Relaxed surfaces of Nb2O5 (C2/c)

Miller indices refer to the conventional cell with roughly a = 12.8 Å, b = 4.9 Å, c = 5.6 Å, beta = 104.7°. A slab's termination, or an adsorbate's site, needn't be the most stable one. Unless it was free, the lattice is the bulk crystal's, which may come from another functional.

A (111) slab (16 Nb and 40 O atoms), relaxed in r2SCAN+rVV10:
56
Lattice="6.8725 0 0 -0.4288 7.4097 0 0 0 27.4805" pbc="T T F"
O 0.915 3.89 7.449
O 4.835 3.231 7.546
O 1.397 0.495 7.91
O 5.858 6.082 8.002
Nb 0.856 5.689 8.228
O 2.844 5.822 8.174
Nb 1.175 2.244 8.434
O 4.545 0.79 8.823
Nb 4.331 6.424 9.133
Nb 4.629 2.778 9.181
O 2.665 2.728 9.374
O 6.609 2.209 9.613
O 0.716 5.234 9.921
O 4.989 4.534 10.085
O 3.166 6.369 10.843
O 5.735 7.019 10.758
O 4.553 1.873 11.36
O 1.575 1.285 11.578
Nb 6.229 5.05 11.649
Nb 6.515 1.26 11.67
O 6.65 3.334 11.986
O 2.692 3.893 12.134
Nb 3.025 2.151 12.487
O 0.852 5.91 12.527
Nb 2.75 5.905 12.538
O 4.795 5.28 12.893
O 3.588 0.189 13.409
O 6.179 0.779 13.359
O 1.749 2.107 14.121
O 4.341 2.697 14.071
O 2.705 5.016 14.588
Nb 4.75 4.391 14.943
Nb 4.904 0.735 14.993
O -0.224 4.386 14.954
O 4.808 6.402 15.347
O 0.85 6.962 15.494
Nb 1.414 1.627 15.811
Nb 1.271 5.245 15.832
O 6.353 1.601 15.902
O 3.376 1.013 16.12
O 4.334 3.927 16.637
O 1.765 3.277 16.722
O 2.511 5.762 17.396
O -0.089 5.061 17.559
O 1.319 0.678 17.867
O 5.264 0.158 18.106
Nb 3.3 0.108 18.299
Nb 3.169 3.871 18.348
O 3.384 2.097 18.658
Nb 6.754 0.642 19.047
O 4.656 4.474 19.306
Nb -0.228 4.607 19.252
O 1.642 4.214 19.479
O 6.532 2.391 19.571
O 2.665 7.065 19.935
O -0.288 6.406 20.031

A (001) slab (8 Nb and 20 O atoms), relaxed in r2SCAN+rVV10:
28
Lattice="4.9001 0 0 2.4501 6.421 0 0 0 25.8707" pbc="T T F"
O 5.124 5.343 7.334
O 2.627 4.282 8.314
O 4.025 1.132 8.523
Nb 6.053 5.619 8.725
Nb 3.677 2.942 9.094
O 5.267 3.78 9.643
O 4.559 6.282 9.991
O 2.76 2.717 10.597
O 2.108 5.309 10.979
Nb 3.62 6.356 11.545
O 5.409 1.732 11.569
Nb 6.083 3.561 11.676
O 4.537 4.557 12.268
O 2.751 0.645 12.682
O 2.149 3.587 13.188
O 2.813 6.097 13.602
Nb 3.717 0.671 14.195
O 4.391 2.501 14.302
Nb 3.73 4.298 14.326
O 5.242 5.344 14.892
O 2.14 1.516 15.273
O 2.791 4.371 15.88
O 4.533 0.453 16.228
Nb 1.223 1.291 16.777
Nb 6.198 5.034 17.146
O 5.775 3.1 17.348
O 4.723 6.372 17.557
O 2.226 5.31 18.537

A (11-1) slab (12 Nb and 30 O atoms), relaxed in r2SCAN+rVV10:
42
Lattice="6.8725 0 0 3.065 6.7597 0 0 0 26.341" pbc="T T F"
O 4.823 5.921 7.117
O 6.41 3.952 8.446
O 3.847 3.605 8.61
Nb 5.081 5.313 8.674
O 1.594 1.923 9.042
O 6.706 6.665 9.197
Nb 3.475 1.996 9.33
O 5.52 1.569 9.506
O 3.473 6.134 9.675
Nb 7.018 2.854 9.906
Nb 8.559 6.281 10.089
O 8.216 4.5 10.19
O 5.633 4.176 10.94
O 3.388 2.239 11.157
O 7.337 2.228 11.672
O 5.19 0.031 11.908
O 5.644 6.619 12.397
O 3.352 4.782 12.557
Nb 5.338 4.829 12.665
Nb 3.692 1.471 12.874
O 7.331 4.451 13.133
O 5.211 2.59 13.208
Nb 8.85 5.569 13.467
Nb 7.204 2.211 13.676
O 2.318 2.259 13.784
O 6.898 0.421 13.944
O 4.287 0.25 14.433
O 5.205 4.813 14.669
O 2.282 4.801 15.184
O 6.909 2.864 15.401
O 4.326 2.54 16.151
Nb 3.983 0.759 16.252
Nb 5.524 4.186 16.435
O 2.196 0.906 16.666
O 7.022 5.471 16.835
Nb 9.067 5.044 17.011
O 5.836 0.375 17.144
O 4.076 5.117 17.299
Nb 7.461 1.728 17.667
O 1.823 3.435 17.731
O 6.132 3.088 17.895
O 0.846 1.12 19.224

A (100) slab (8 Nb and 20 O atoms), relaxed in r2SCAN+rVV10:
28
Lattice="4.9001 0 0 0 5.5746 0 0 0 26.1018" pbc="T T F"
O 0.14 2.188 7.397
O 4.76 4.975 7.397
Nb 3.806 1.03 8.173
O 2.534 2.402 8.187
Nb 1.094 3.818 8.173
O 2.366 5.189 8.187
O 4.379 0.923 9.974
O 0.521 3.711 9.974
O 2.181 1.811 11.307
O 2.719 4.598 11.307
Nb 3.704 0.479 11.701
Nb 1.196 3.267 11.701
O 4.559 2.368 12.504
O 0.341 5.155 12.504
O 2.791 0.656 13.598
O 2.109 3.444 13.598
Nb 3.646 2.545 14.401
Nb 1.254 5.332 14.401
O 0.269 1.213 14.794
O 4.631 4.001 14.794
O 2.971 2.101 16.128
O 1.929 4.888 16.128
O 4.816 0.623 17.914
Nb 3.545 1.994 17.929
O 0.084 3.41 17.914
Nb 1.356 4.781 17.929
O 2.31 0.836 18.705
O 2.59 3.624 18.705

A (111) slab (24 Nb and 60 O atoms), relaxed in r2SCAN+rVV10 with the first 28 atoms held:
84
Lattice="6.8725 0 0 -0.4288 7.4097 0 0 0 34.1449" pbc="T T F"
O 4.354 2.691 14.054
O 1.784 2.081 14.196
O 2.737 5.02 14.615
O -0.195 4.402 14.914
Nb 4.757 4.407 14.903
Nb 4.941 0.758 14.961
O 4.864 6.427 15.319
O 0.889 7.009 15.493
Nb 1.425 1.618 15.91
O 6.377 1.624 15.898
Nb 1.241 5.268 15.852
O 3.445 1.005 16.198
O 4.398 3.944 16.617
O 1.828 3.335 16.758
O 2.607 5.83 17.387
O 0.037 5.221 17.528
O 1.419 0.75 17.947
Nb 3.439 0.137 18.235
O 5.36 0.132 18.247
Nb 3.194 3.897 18.293
O 3.546 2.156 18.652
O 6.444 2.738 18.826
Nb 6.796 0.998 19.184
O 4.63 4.763 19.23
Nb 6.551 4.758 19.242
O 1.698 4.145 19.53
O 2.651 7.084 19.949
O 0.081 6.474 20.09
O 0.875 3.907 7.439
O 4.793 3.228 7.553
O 1.36 0.507 7.895
O 5.818 6.094 8.009
Nb 0.815 5.705 8.22
O 2.807 5.831 8.176
Nb 1.135 2.257 8.419
O 4.499 0.794 8.843
Nb 4.288 6.428 9.146
Nb 4.583 2.784 9.19
O 2.617 2.739 9.37
O 6.574 2.213 9.603
O 0.69 5.246 9.916
O 4.959 4.537 10.083
O 5.713 7.025 10.754
O 3.143 6.36 10.862
O 4.521 1.879 11.375
O 1.55 1.293 11.588
Nb 6.222 5.06 11.635
Nb 6.49 1.272 11.651
O 6.637 3.343 11.971
O 2.662 3.891 12.169
Nb 2.991 2.145 12.52
O 0.837 5.917 12.532
Nb 2.731 5.9 12.564
O 4.789 5.284 12.879
O 6.195 0.791 13.349
O 3.588 0.189 13.424
O 1.276 1.566 20.721
O 5.541 0.965 20.796
O 6.519 3.881 21.266
O 3.599 3.248 21.612
Nb 1.704 3.265 21.581
Nb 1.444 7.02 21.625
O 1.773 5.274 21.976
O 4.67 5.822 22.174
Nb 5.247 0.483 22.494
Nb 5.086 4.105 22.51
O 3.314 0.462 22.557
O -0.086 7.286 22.77
O 1.292 2.805 23.283
O 5.594 2.14 23.391
O 6.348 4.628 24.061
O 3.745 3.919 24.229
O 4.734 6.952 24.542
O 1.818 6.426 24.775
Nb 0.147 2.737 24.999
Nb -0.148 6.382 24.955
O 0.365 0.961 25.302
Nb 3.3 6.908 25.726
Nb 3.62 3.46 25.925
O 1.629 3.334 25.969
O 5.489 3.071 26.136
O 3.504 1.248 26.25
O 6.515 5.937 26.592
O 3.561 5.258 26.706
